Relaxed point defects in CaLu2S4 (Pnma)

Each is one defect in a periodic cell, named by the atoms that it adds and removes. Nearby atoms may have rearranged, and its site needn't be the most stable one. Unless it was free, the lattice is the bulk crystal's, which may come from another functional.

One S vacancy (Ca12Lu24S47, charge +2), loosely relaxed in r2SCAN:
83
Lattice="0 -11.4713 0 -12.7554 0 0 0 0 -12.9504" pbc="T T T"
S -3.348 -10.515 -12.609
S -3.345 -6.674 -12.58
S -3.343 -2.888 -12.58
Ca -11.091 -6.695 -11.867
Ca -11.087 -2.863 -11.869
Lu -5.062 -8.608 -11.847
Lu -5.054 -4.779 -11.825
Lu -5.06 -0.951 -11.847
Ca -10.994 -10.515 -11.614
S -0.405 -8.646 -11.544
S -0.401 -0.918 -11.543
S -6.877 -10.517 -11.431
S -6.858 -6.699 -11.403
S -0.404 -4.777 -11.449
S -6.857 -2.859 -11.4
Lu -1.887 -10.518 -10.362
Lu -1.864 -6.695 -10.339
Lu -1.865 -2.862 -10.336
S -9.988 -8.598 -9.833
S -9.993 -4.78 -9.847
S -9.988 -0.963 -9.835
S -3.59 -8.607 -9.574
S -3.578 -4.78 -9.562
S -3.593 -0.953 -9.572
Lu -8.236 -10.518 -9.058
Lu -8.264 -6.684 -9.071
Lu -8.265 -2.877 -9.07
S -0.405 -10.516 -8.046
S -6.749 -8.604 -8.029
S -0.426 -6.706 -8.01
S -6.751 -4.78 -8.034
S -0.423 -2.854 -8.009
S -6.747 -0.959 -8.029
Ca -4.68 -10.515 -7.558
Ca -4.675 -6.691 -7.565
Ca -4.674 -2.869 -7.564
Lu -11.38 -8.604 -7.523
Lu -11.391 -4.781 -7.541
Lu -11.378 -0.954 -7.523
S -9.658 -10.515 -6.797
S -9.667 -6.695 -6.794
S -9.669 -2.868 -6.794
S -3.07 -8.607 -6.121
S -3.07 -4.781 -6.118
S -3.068 -0.952 -6.119
Lu -1.362 -10.514 -5.458
Ca -7.992 -0.956 -5.452
Ca -7.992 -8.608 -5.449
Lu -1.356 -6.686 -5.405
Ca -8.005 -4.781 -5.447
Lu -1.356 -2.877 -5.405
S -5.964 -10.517 -4.895
S -12.326 -8.627 -4.906
S -5.957 -6.704 -4.941
S -12.308 -4.782 -4.936
S -5.957 -2.856 -4.942
S -12.328 -0.933 -4.909
Lu -4.511 -4.78 -3.852
Lu -4.48 -8.6 -3.848
Lu -4.479 -0.96 -3.847
S -9.249 -10.517 -3.381
S -9.076 -6.63 -3.39
S -9.072 -2.927 -3.39
S -2.774 -6.681 -3.082
S -2.773 -2.88 -3.082
S -2.613 -10.516 -3.041
Lu -10.735 -8.409 -2.764
Lu -10.737 -1.155 -2.766
Lu -10.903 -4.776 -2.606
S -12.366 -6.741 -1.587
S -12.37 -2.817 -1.584
S -5.958 -8.599 -1.527
S -5.96 -4.782 -1.51
S -5.962 -0.958 -1.526
Lu -7.763 -10.512 -1.089
Ca -1.869 -8.492 -1.063
Ca -1.707 -4.781 -1.086
Ca -1.87 -1.066 -1.061
Lu -7.73 -6.688 -1.007
Lu -7.729 -2.877 -1.005
S -9.571 -8.643 -0.399
S -9.568 -0.914 -0.403
S -9.491 -4.781 -0.339

One Lu vacancy (Ca12Lu23S48, charge -3), relaxed in r2SCAN:
83
Lattice="0 -11.4713 0 -12.7554 0 0 0 0 -12.9504" pbc="T T T"
S -3.253 -10.516 -12.628
S -3.268 -6.679 -12.609
S -3.268 -2.882 -12.607
Ca -10.959 -10.515 -11.953
Lu -5.058 -8.642 -11.975
Lu -5.058 -0.918 -11.976
Ca -11.06 -6.697 -11.93
Lu -5.021 -4.78 -11.937
Ca -11.06 -2.862 -11.93
S -0.386 -8.604 -11.42
S -6.793 -6.692 -11.389
S -0.38 -4.779 -11.414
S -6.792 -2.869 -11.388
S -0.385 -0.957 -11.42
S -6.639 -10.515 -11.144
Lu -1.871 -10.517 -10.359
Lu -1.875 -6.694 -10.356
Lu -1.876 -2.865 -10.354
S -9.988 -8.596 -9.834
S -9.991 -4.78 -9.845
S -9.989 -0.964 -9.832
S -3.594 -8.592 -9.592
S -3.618 -4.78 -9.584
S -3.596 -0.968 -9.591
Lu -8.245 -10.516 -9.093
Lu -8.265 -6.696 -9.089
Lu -8.265 -2.864 -9.088
S -0.44 -10.515 -8.022
S -0.432 -6.686 -8.02
S -6.786 -4.78 -7.998
S -0.43 -2.875 -8.02
S -6.814 -8.581 -7.937
S -6.813 -0.979 -7.936
Ca -4.734 -10.514 -7.627
Ca -4.711 -6.703 -7.575
Ca -4.712 -2.856 -7.574
Lu -11.398 -8.609 -7.528
Lu -11.394 -4.781 -7.53
Lu -11.399 -0.949 -7.526
S -9.699 -10.516 -6.836
S -9.685 -6.692 -6.804
S -9.686 -2.87 -6.805
S -3.1 -8.603 -6.14
S -3.106 -4.78 -6.146
S -3.102 -0.955 -6.139
Lu -1.376 -10.516 -5.422
Lu -1.38 -6.695 -5.423
Ca -8.056 -4.781 -5.365
Lu -1.38 -2.865 -5.425
Ca -8.086 -8.638 -5.312
Ca -8.088 -0.924 -5.312
S -5.973 -10.517 -4.955
S -12.333 -4.78 -4.95
S -12.353 -8.591 -4.946
S -5.981 -6.683 -4.949
S -5.982 -2.876 -4.949
S -12.354 -0.969 -4.945
Lu -4.543 -8.605 -3.798
Lu -4.521 -4.779 -3.831
Lu -4.544 -0.956 -3.797
S -9.278 -10.516 -3.516
S -9.142 -6.69 -3.389
S -9.142 -2.872 -3.388
S -2.758 -10.517 -3.115
S -2.76 -6.68 -3.119
S -2.759 -2.88 -3.119
Lu -10.803 -8.654 -2.562
Lu -10.861 -4.78 -2.591
Lu -10.803 -0.907 -2.561
S -12.381 -6.681 -1.579
S -12.382 -2.88 -1.579
S -12.384 -10.517 -1.529
S -5.846 -8.552 -1.538
S -5.978 -4.779 -1.536
S -5.847 -1.01 -1.539
Ca -1.677 -8.596 -1.104
Lu -7.733 -6.807 -1.057
Ca -1.665 -4.78 -1.097
Lu -7.736 -2.753 -1.056
Ca -1.678 -0.966 -1.102
S -9.429 -4.78 -0.356
S -9.504 -8.547 -0.315
S -9.504 -1.01 -0.313

One Lu vacancy (Ca12Lu23S48, charge -2, atomic moments summing to 0.7 μB), loosely relaxed in r2SCAN:
83
Lattice="0 -11.4713 0 -12.7554 0 0 0 0 -12.9504" pbc="T T T"
S -3.267 -10.523 -12.623
S -3.276 -6.68 -12.605
S -3.273 -2.882 -12.603
Lu -5.059 -8.642 -11.971
Lu -5.054 -0.934 -11.952
Ca -10.971 -10.511 -11.94
Ca -11.059 -6.7 -11.931
Lu -5.019 -4.781 -11.915
Ca -11.061 -2.859 -11.932
S -0.381 -8.601 -11.422
S -6.802 -6.695 -11.395
S -0.378 -4.78 -11.422
S -6.807 -2.876 -11.39
S -0.381 -0.959 -11.42
S -6.663 -10.525 -11.163
Lu -1.869 -10.514 -10.36
Lu -1.876 -6.696 -10.355
Lu -1.874 -2.867 -10.355
S -9.983 -8.619 -9.816
S -9.989 -4.78 -9.849
S -9.982 -0.937 -9.819
S -3.598 -8.597 -9.592
S -3.609 -4.782 -9.578
S -3.591 -0.966 -9.586
Lu -8.216 -10.514 -9.08
Lu -8.26 -6.693 -9.09
Lu -8.262 -2.865 -9.089
S -0.44 -10.518 -8.018
S -0.432 -6.681 -8.016
S -6.782 -4.779 -8.005
S -0.436 -2.874 -8.015
S -6.796 -8.582 -7.949
S -6.796 -0.978 -7.947
Ca -4.715 -10.514 -7.618
Ca -4.701 -6.698 -7.578
Ca -4.7 -2.86 -7.577
Lu -11.419 -8.6 -7.527
Lu -11.393 -4.776 -7.534
Lu -11.417 -0.962 -7.527
S -9.694 -10.519 -6.769
S -9.688 -6.694 -6.808
S -9.685 -2.866 -6.805
S -3.097 -8.598 -6.138
S -3.103 -4.778 -6.141
S -3.093 -0.957 -6.138
Lu -1.381 -10.512 -5.419
Lu -1.381 -6.689 -5.419
Ca -8.047 -4.78 -5.374
Lu -1.38 -2.873 -5.419
Ca -8.046 -8.592 -5.338
Ca -8.046 -0.967 -5.339
S -12.326 -4.781 -4.952
S -5.984 -10.515 -4.944
S -12.346 -8.592 -4.943
S -5.967 -6.676 -4.949
S -5.969 -2.88 -4.948
S -12.351 -0.964 -4.945
Lu -4.531 -8.608 -3.801
Lu -4.509 -4.778 -3.827
Lu -4.527 -0.951 -3.809
S -9.333 -10.512 -3.596
S -9.141 -6.69 -3.39
S -9.141 -2.866 -3.386
S -2.754 -10.516 -3.109
S -2.758 -6.683 -3.115
S -2.759 -2.873 -3.113
Lu -10.855 -8.596 -2.553
Lu -10.864 -4.78 -2.603
Lu -10.855 -0.957 -2.556
S -12.397 -6.666 -1.57
S -12.392 -2.893 -1.569
S -12.376 -10.514 -1.536
S -5.853 -8.558 -1.542
S -5.971 -4.782 -1.528
S -5.843 -1.01 -1.534
Ca -1.692 -8.6 -1.096
Lu -7.734 -6.803 -1.057
Ca -1.69 -4.781 -1.096
Lu -7.733 -2.762 -1.056
Ca -1.687 -0.963 -1.097
S -9.432 -4.78 -0.362
S -9.499 -8.576 -0.341
S -9.49 -0.979 -0.343

One interstitial S atom (Ca12Lu24S49, charge -2), relaxed in r2SCAN:
85
Lattice="0 -11.4713 0 -12.7554 0 0 0 0 -12.9504" pbc="T T T"
S -3.322 -10.511 -12.638
S -3.321 -6.711 -12.638
S -3.237 -2.874 -12.503
Ca -11.081 -2.872 -12.06
Ca -11.046 -10.519 -11.854
Lu -5.008 -8.61 -11.88
Ca -11.046 -6.697 -11.855
Lu -4.97 -4.772 -11.837
Lu -4.969 -0.976 -11.832
S -0.439 -4.895 -11.59
S -0.438 -0.853 -11.588
S -6.781 -10.518 -11.423
S -0.378 -8.608 -11.441
S -6.778 -6.704 -11.419
S -6.792 -2.873 -11.442
Lu -1.873 -10.516 -10.385
Lu -1.873 -6.7 -10.382
Lu -1.619 -2.873 -10.17
S -9.781 -4.952 -9.977
S -9.786 -0.801 -9.977
S -9.954 -8.612 -9.859
S -3.605 -8.609 -9.587
S -11.863 -2.881 -9.568
S -3.55 -4.792 -9.546
S -3.547 -0.956 -9.543
Lu -8.202 -10.499 -9.052
Lu -8.202 -6.729 -9.051
Lu -8.293 -2.875 -9.148
S -0.468 -10.517 -8.045
S -6.698 -8.614 -7.968
S -0.463 -6.706 -8.043
S -6.742 -4.761 -8.014
S -6.742 -0.99 -8.016
Lu -11.53 -4.656 -7.713
Lu -11.534 -1.098 -7.722
Ca -4.668 -10.553 -7.553
Lu -11.379 -8.614 -7.576
Ca -4.668 -6.67 -7.551
Ca -4.591 -2.873 -7.539
S -0.932 -2.875 -7.515
S -9.716 -10.559 -6.852
S -9.719 -6.671 -6.852
S -9.697 -2.872 -6.859
S -3.085 -8.614 -6.137
S -3.121 -4.81 -6.016
S -3.119 -0.937 -6.014
Ca -8.099 -4.786 -5.458
Ca -8.09 -0.968 -5.456
Lu -1.36 -10.527 -5.422
Ca -8.102 -8.614 -5.427
Lu -1.368 -6.692 -5.424
Lu -1.349 -2.875 -5.07
S -12.319 -8.604 -4.964
S -6.014 -10.507 -4.934
S -6.021 -6.71 -4.937
S -12.305 -4.828 -4.946
S -6.013 -2.883 -4.936
S -12.302 -0.926 -4.946
Lu -4.515 -8.604 -3.874
Lu -4.561 -4.807 -3.841
Lu -4.568 -0.952 -3.841
S -9.126 -10.514 -3.392
S -9.128 -6.709 -3.391
S -9.146 -2.874 -3.409
S -2.785 -10.509 -3.096
S -2.777 -6.714 -3.093
S -2.947 -2.876 -2.941
Lu -10.879 -4.805 -2.672
Lu -10.879 -0.945 -2.67
Lu -10.87 -8.613 -2.635
S -12.414 -2.875 -1.684
S -12.35 -10.513 -1.575
S -12.348 -6.71 -1.576
S -5.943 -8.609 -1.548
S -5.93 -4.789 -1.504
S -5.93 -0.956 -1.498
Lu -7.72 -10.523 -1.059
Ca -1.667 -8.613 -1.101
Lu -7.719 -6.693 -1.058
Ca -1.72 -4.802 -1.099
Lu -7.715 -2.872 -1.098
Ca -1.722 -0.949 -1.1
S -9.44 -8.608 -0.356
S -9.447 -4.783 -0.408
S -9.445 -0.962 -0.406

One interstitial S atom (Ca12Lu24S49, charge -1, atomic moments summing to 0.7 μB), relaxed in r2SCAN:
85
Lattice="0 -11.4713 0 -12.7554 0 0 0 0 -12.9504" pbc="T T T"
S -3.316 -10.515 -12.639
S -3.315 -6.704 -12.64
S -3.267 -2.876 -12.559
Ca -11.097 -2.873 -11.978
Ca -11.054 -10.524 -11.865
Lu -5.007 -8.607 -11.894
Ca -11.055 -6.694 -11.866
Lu -4.994 -4.778 -11.858
Lu -4.993 -0.969 -11.86
S -0.437 -4.866 -11.568
S -0.435 -0.883 -11.567
S -6.788 -10.515 -11.43
S -0.377 -8.61 -11.44
S -6.79 -6.705 -11.429
S -6.8 -2.873 -11.437
Lu -1.874 -10.513 -10.382
Lu -1.876 -6.706 -10.381
Lu -1.748 -2.873 -10.282
S -9.827 -4.882 -9.95
S -9.829 -0.87 -9.953
S -9.963 -8.611 -9.866
S -3.605 -8.611 -9.59
S -3.573 -4.795 -9.57
S -3.573 -0.954 -9.57
S -11.98 -2.88 -9.35
Lu -8.217 -10.508 -9.082
Lu -8.217 -6.715 -9.081
Lu -8.244 -2.874 -9.125
S -0.449 -10.523 -8.041
S -6.726 -8.613 -7.991
S -0.449 -6.698 -8.041
S -6.742 -4.777 -8.014
S -6.741 -0.973 -8.015
Ca -4.671 -10.539 -7.564
Lu -11.381 -8.609 -7.576
Ca -4.676 -6.684 -7.562
Lu -11.46 -4.73 -7.617
Ca -4.618 -2.875 -7.553
S -0.957 -2.874 -7.648
Lu -11.459 -1.023 -7.623
S -9.693 -10.544 -6.85
S -9.692 -6.681 -6.848
S -9.675 -2.877 -6.833
S -3.078 -8.609 -6.142
S -3.101 -4.798 -6.047
S -3.099 -0.952 -6.045
Lu -1.359 -10.519 -5.422
Ca -8.075 -8.613 -5.416
Lu -1.36 -6.697 -5.422
Ca -8.069 -4.785 -5.429
Ca -8.068 -0.969 -5.43
Lu -1.371 -2.875 -5.123
S -12.311 -8.607 -4.968
S -12.307 -0.945 -4.952
S -5.995 -10.513 -4.946
S -5.997 -6.709 -4.947
S -12.306 -4.805 -4.947
S -5.991 -2.878 -4.942
Lu -4.506 -8.61 -3.872
Lu -4.548 -4.806 -3.845
Lu -4.549 -0.949 -3.846
S -9.123 -10.519 -3.396
S -9.124 -6.702 -3.395
S -9.137 -2.876 -3.4
S -2.774 -10.514 -3.101
S -2.771 -6.71 -3.102
S -2.899 -2.877 -2.974
Lu -10.867 -0.951 -2.654
Lu -10.862 -8.611 -2.639
Lu -10.866 -4.798 -2.65
S -12.346 -10.514 -1.575
S -5.943 -8.61 -1.552
S -12.345 -6.709 -1.575
S -12.389 -2.874 -1.641
S -5.939 -4.791 -1.516
S -5.94 -0.958 -1.517
Lu -7.728 -10.52 -1.065
Ca -1.665 -8.612 -1.102
Lu -7.728 -6.7 -1.065
Ca -1.702 -4.805 -1.111
Lu -7.727 -2.874 -1.087
Ca -1.704 -0.948 -1.11
S -9.448 -8.609 -0.355
S -9.451 -4.783 -0.382
S -9.452 -0.966 -0.384

One interstitial Ca atom (Ca13Lu24S48, charge +2), relaxed in r2SCAN:
85
Lattice="0 -11.4713 0 -12.7554 0 0 0 0 -12.9504" pbc="T T T"
S -3.191 -10.482 -12.608
S -3.217 -6.693 -12.611
S -3.185 -2.892 -12.607
Ca -11.036 -10.481 -12.022
Ca -11.059 -2.901 -12.026
Ca -10.934 -6.689 -11.917
Lu -4.924 -8.565 -11.84
Lu -4.909 -4.812 -11.843
Ca -7.86 -1.027 -11.829
Lu -4.65 -0.95 -11.721
S -0.271 -8.574 -11.454
S -0.277 -4.807 -11.45
S -6.771 -6.681 -11.378
S -0.265 -0.954 -11.411
S -6.42 -10.516 -10.947
S -6.331 -2.873 -10.826
Lu -1.724 -10.461 -10.365
Lu -1.786 -6.694 -10.362
Lu -1.727 -2.917 -10.361
S -9.82 -0.969 -9.998
S -9.922 -8.612 -9.886
S -9.918 -4.768 -9.886
S -3.5 -8.582 -9.567
S -3.487 -4.809 -9.566
S -3.342 -0.947 -9.482
Lu -8.242 -6.693 -9.072
Lu -8.22 -10.45 -8.934
Lu -8.222 -2.946 -8.904
S -0.492 -10.497 -8.008
S -0.475 -6.693 -8.007
S -0.492 -2.887 -8.007
S -6.759 -8.582 -7.881
S -6.762 -4.816 -7.863
Ca -4.655 -10.515 -7.787
Ca -4.67 -2.868 -7.824
S -6.781 -0.95 -7.795
Lu -11.483 -0.955 -7.659
Lu -11.44 -8.6 -7.586
Lu -11.442 -4.786 -7.588
Ca -4.683 -6.693 -7.544
S -9.781 -10.543 -6.875
S -9.788 -2.843 -6.864
S -9.732 -6.694 -6.838
S -3.202 -8.637 -6.122
S -3.203 -4.745 -6.129
S -3.312 -0.958 -6.058
Lu -1.484 -10.514 -5.429
Ca -8.134 -8.555 -5.402
Lu -1.432 -6.69 -5.437
Ca -8.137 -4.833 -5.401
Lu -1.486 -2.871 -5.43
Ca -8.192 -0.95 -5.42
S -12.445 -0.955 -5.105
S -12.416 -8.604 -4.974
S -12.415 -4.779 -4.975
S -6.013 -6.695 -4.88
S -6.265 -10.518 -4.373
S -6.267 -2.868 -4.387
Lu -4.517 -8.572 -3.796
Lu -4.515 -4.814 -3.803
S -9.48 -10.487 -3.695
S -9.492 -2.886 -3.706
Lu -4.527 -0.957 -3.695
S -9.136 -6.682 -3.373
S -2.792 -10.517 -3.071
S -2.755 -6.692 -3.09
S -2.793 -2.868 -3.072
Lu -11.108 -0.95 -2.837
Lu -10.938 -8.562 -2.666
Lu -10.941 -4.808 -2.664
Lu -7.63 -10.434 -1.877
Lu -7.625 -2.949 -1.918
S -12.391 -10.498 -1.579
S -12.395 -2.875 -1.583
S -12.337 -6.687 -1.499
S -5.841 -8.562 -1.445
S -5.841 -4.817 -1.448
S -5.977 -0.969 -1.226
Ca -1.657 -8.588 -1.114
Ca -1.659 -4.792 -1.117
Ca -1.639 -0.951 -1.086
Lu -7.687 -6.69 -1.037
S -9.416 -0.946 -0.847
S -9.303 -8.739 -0.494
S -9.286 -4.616 -0.492

One interstitial Lu atom (Ca12Lu25S48, charge +3), loosely relaxed in r2SCAN:
85
Lattice="0 -11.4713 0 -12.7554 0 0 0 0 -12.9504" pbc="T T T"
S -3.204 -10.49 -12.598
S -3.22 -6.692 -12.605
S -3.2 -2.894 -12.597
Ca -11.085 -10.446 -12.013
Ca -11.09 -2.938 -12.017
Lu -4.911 -8.551 -11.855
Ca -10.963 -6.69 -11.909
Lu -4.908 -4.83 -11.855
Lu -7.896 -0.968 -11.844
Lu -4.638 -0.957 -11.734
S -0.309 -8.576 -11.435
S -6.77 -6.69 -11.383
S -0.308 -4.809 -11.434
S -0.267 -0.956 -11.369
S -6.533 -10.514 -11.077
S -6.513 -2.871 -11.049
Lu -1.76 -10.469 -10.334
Lu -1.811 -6.689 -10.334
Lu -1.755 -2.917 -10.335
S -9.749 -0.961 -10.083
S -9.933 -8.612 -9.892
S -9.929 -4.772 -9.889
S -3.537 -8.592 -9.563
S -3.536 -4.79 -9.56
S -3.404 -0.959 -9.469
Lu -8.244 -6.695 -9.083
Lu -8.216 -10.419 -8.919
Lu -8.217 -2.968 -8.911
S -0.509 -10.495 -7.992
S -0.474 -6.694 -8.006
S -0.508 -2.89 -7.992
S -6.738 -8.584 -7.907
S -6.742 -4.806 -7.903
S -6.768 -0.953 -7.855
Ca -4.637 -10.517 -7.684
Ca -4.641 -2.868 -7.692
Lu -11.444 -8.602 -7.586
Lu -11.445 -4.786 -7.587
Lu -11.521 -0.956 -7.624
Ca -4.668 -6.692 -7.54
S -9.784 -10.56 -6.892
S -9.787 -2.826 -6.887
S -9.726 -6.694 -6.849
S -3.177 -8.63 -6.111
S -3.175 -4.756 -6.113
S -3.277 -0.957 -6.028
Lu -1.464 -10.498 -5.394
Ca -8.124 -8.555 -5.414
Lu -1.402 -6.694 -5.426
Ca -8.126 -4.833 -5.414
Lu -1.465 -2.887 -5.396
Ca -8.169 -0.955 -5.438
S -12.434 -0.956 -5.097
S -12.384 -8.605 -4.971
S -12.387 -4.782 -4.971
S -6.004 -6.694 -4.906
S -6.237 -10.518 -4.408
S -6.243 -2.868 -4.407
Lu -4.508 -8.562 -3.799
Lu -4.508 -4.823 -3.803
S -9.462 -10.503 -3.7
S -9.469 -2.881 -3.701
Lu -4.515 -0.959 -3.683
S -9.119 -6.692 -3.38
S -2.79 -10.514 -3.051
S -2.741 -6.691 -3.087
S -2.789 -2.874 -3.051
Lu -11.099 -0.953 -2.848
Lu -10.919 -8.566 -2.666
Lu -10.92 -4.821 -2.665
Lu -7.606 -10.409 -1.896
Lu -7.6 -2.975 -1.91
S -12.377 -10.507 -1.579
S -12.375 -2.874 -1.583
S -5.83 -8.55 -1.456
S -12.327 -6.694 -1.498
S -5.828 -4.837 -1.457
S -6.003 -0.958 -1.209
Ca -1.649 -8.59 -1.115
Ca -1.646 -4.795 -1.114
Ca -1.622 -0.956 -1.075
Lu -7.696 -6.693 -1.038
S -9.394 -0.957 -0.828
S -9.291 -8.756 -0.495
S -9.286 -4.62 -0.495

S in place of one Ca atom (Ca11Lu24S49, charge +2), loosely relaxed in r2SCAN:
84
Lattice="0 -11.4713 0 -12.7554 0 0 0 0 -12.9504" pbc="T T T"
S -3.249 -10.513 -12.588
S -3.202 -2.854 -12.555
S -3.203 -6.701 -12.543
S -11.872 -10.522 -12.295
Lu -5.009 -8.606 -11.898
Lu -5.039 -4.777 -11.944
Lu -5.006 -0.952 -11.897
Ca -10.94 -6.695 -11.838
Ca -10.946 -2.867 -11.844
S -0.266 -0.696 -11.659
S -0.236 -8.891 -11.644
S -6.771 -10.518 -11.409
S -6.779 -6.687 -11.406
S -6.781 -2.868 -11.41
S -0.387 -4.778 -11.348
Lu -1.972 -10.512 -10.226
Lu -1.958 -6.55 -10.206
Lu -1.946 -2.979 -10.222
S -10.005 -8.539 -9.825
S -9.969 -4.776 -9.843
S -10.012 -1.021 -9.829
S -3.552 -8.571 -9.568
S -3.555 -0.977 -9.566
S -3.661 -4.766 -9.539
Lu -8.338 -10.518 -9.178
Lu -8.257 -6.696 -9.064
Lu -8.255 -2.859 -9.067
S -0.407 -10.514 -8.046
S -6.775 -8.626 -8.038
S -0.414 -6.721 -8.024
S -6.765 -4.779 -7.986
S -0.415 -2.842 -8.027
S -6.774 -0.933 -8.035
Ca -4.76 -10.513 -7.513
Lu -11.338 -8.606 -7.53
Ca -4.769 -6.707 -7.475
Lu -11.372 -4.781 -7.533
Ca -4.764 -2.852 -7.484
Lu -11.342 -0.953 -7.531
S -9.654 -10.517 -6.817
S -9.67 -6.681 -6.778
S -9.67 -2.878 -6.782
S -3.088 -8.598 -6.136
S -3.083 -4.781 -6.141
S -3.091 -0.96 -6.136
Lu -1.366 -10.517 -5.473
Ca -8.039 -8.612 -5.415
Lu -1.359 -6.69 -5.406
Ca -8.049 -4.78 -5.393
Lu -1.358 -2.869 -5.411
Ca -8.037 -0.95 -5.416
S -5.985 -10.515 -4.911
S -12.341 -8.626 -4.879
S -5.992 -6.699 -4.903
S -12.324 -4.779 -4.932
S -5.989 -2.86 -4.908
S -12.339 -0.935 -4.881
Lu -4.51 -8.602 -3.863
Lu -4.501 -4.78 -3.868
Lu -4.511 -0.957 -3.863
S -9.166 -10.514 -3.367
S -9.113 -6.661 -3.378
S -9.112 -2.906 -3.381
S -2.714 -10.515 -3.112
S -2.773 -6.68 -3.099
S -2.773 -2.881 -3.104
Lu -10.772 -8.504 -2.641
Lu -10.883 -4.782 -2.597
Lu -10.771 -1.059 -2.647
S -5.909 -8.613 -1.518
S -12.348 -6.714 -1.489
S -5.895 -4.784 -1.528
S -12.348 -2.854 -1.5
S -5.909 -0.948 -1.515
S -12.378 -10.521 -1.414
Ca -1.814 -8.545 -1.225
Ca -1.811 -1.017 -1.234
Lu -7.707 -6.699 -1.055
Ca -1.643 -4.782 -1.073
Lu -7.707 -2.865 -1.054
Lu -7.763 -10.517 -1.029
S -9.455 -0.971 -0.362
S -9.455 -8.595 -0.349
S -9.428 -4.782 -0.341

S in place of one Ca atom (Ca11Lu24S49, charge -2), loosely relaxed in r2SCAN:
84
Lattice="0 -11.4713 0 -12.7554 0 0 0 0 -12.9504" pbc="T T T"
S -3.235 -10.525 -12.6
S -3.287 -6.689 -12.606
S -3.321 -2.915 -12.616
Lu -4.97 -8.615 -11.879
Ca -10.984 -6.693 -11.87
Lu -5.043 -4.795 -11.915
Ca -11.057 -2.822 -11.863
Lu -4.982 -0.97 -11.894
S -0.44 -8.294 -11.609
S -6.754 -10.524 -11.396
S -12.262 -10.134 -11.441
S -6.796 -6.716 -11.412
S -0.399 -4.825 -11.395
S -6.796 -2.868 -11.411
S -0.456 -1.273 -11.422
Lu -1.715 -10.585 -10.377
Lu -1.935 -6.643 -10.267
Lu -1.92 -2.935 -10.301
S -9.968 -4.775 -9.851
S -9.941 -8.495 -9.808
S -9.966 -1.01 -9.832
S -3.563 -8.651 -9.568
S -3.697 -4.821 -9.554
S -3.599 -0.979 -9.567
Lu -8.328 -10.505 -9.166
Lu -8.238 -6.677 -9.058
Lu -8.258 -2.858 -9.08
S -6.769 -8.621 -8.013
S -0.43 -6.688 -8.013
S -6.757 -4.765 -7.967
S -0.434 -2.895 -7.995
S -6.781 -0.937 -8.017
S -0.454 -10.516 -7.923
Ca -4.662 -10.523 -7.597
Lu -11.375 -8.605 -7.578
Ca -4.712 -6.724 -7.552
Ca -4.706 -2.841 -7.556
Lu -11.387 -0.96 -7.59
Lu -11.369 -4.779 -7.543
S -9.669 -10.516 -6.832
S -9.666 -6.675 -6.788
S -9.665 -2.878 -6.801
S -3.044 -8.617 -6.11
S -3.069 -4.783 -6.146
S -3.044 -0.946 -6.107
Ca -8.048 -8.609 -5.4
Lu -1.336 -6.692 -5.418
Ca -8.046 -4.779 -5.379
Lu -1.336 -2.871 -5.415
Ca -8.047 -0.952 -5.402
Lu -1.276 -10.523 -5.294
S -5.965 -10.516 -4.968
S -12.268 -8.555 -4.975
S -12.261 -1.011 -4.979
S -5.963 -6.69 -4.94
S -12.3 -4.782 -4.947
S -5.959 -2.87 -4.937
Lu -4.506 -8.61 -3.863
Lu -4.466 -4.778 -3.859
Lu -4.495 -0.956 -3.854
S -9.095 -10.517 -3.382
S -9.111 -6.684 -3.402
S -9.11 -2.882 -3.407
S -2.831 -10.517 -3.077
S -2.751 -6.696 -3.103
S -2.746 -2.868 -3.092
Lu -10.841 -8.619 -2.595
Lu -10.84 -4.781 -2.623
Lu -10.839 -0.947 -2.6
S -12.458 -10.524 -1.884
S -12.33 -6.678 -1.584
S -5.923 -4.787 -1.562
S -12.328 -2.886 -1.562
S -5.919 -8.635 -1.529
S -5.929 -0.935 -1.534
Ca -1.674 -8.613 -1.189
Lu -7.722 -6.719 -1.083
Lu -7.732 -2.848 -1.078
Lu -7.798 -10.518 -0.99
Ca -1.632 -4.79 -1.05
Ca -1.609 -0.976 -1.029
S -9.422 -8.569 -0.364
S -9.421 -4.78 -0.356
S -9.43 -0.989 -0.363
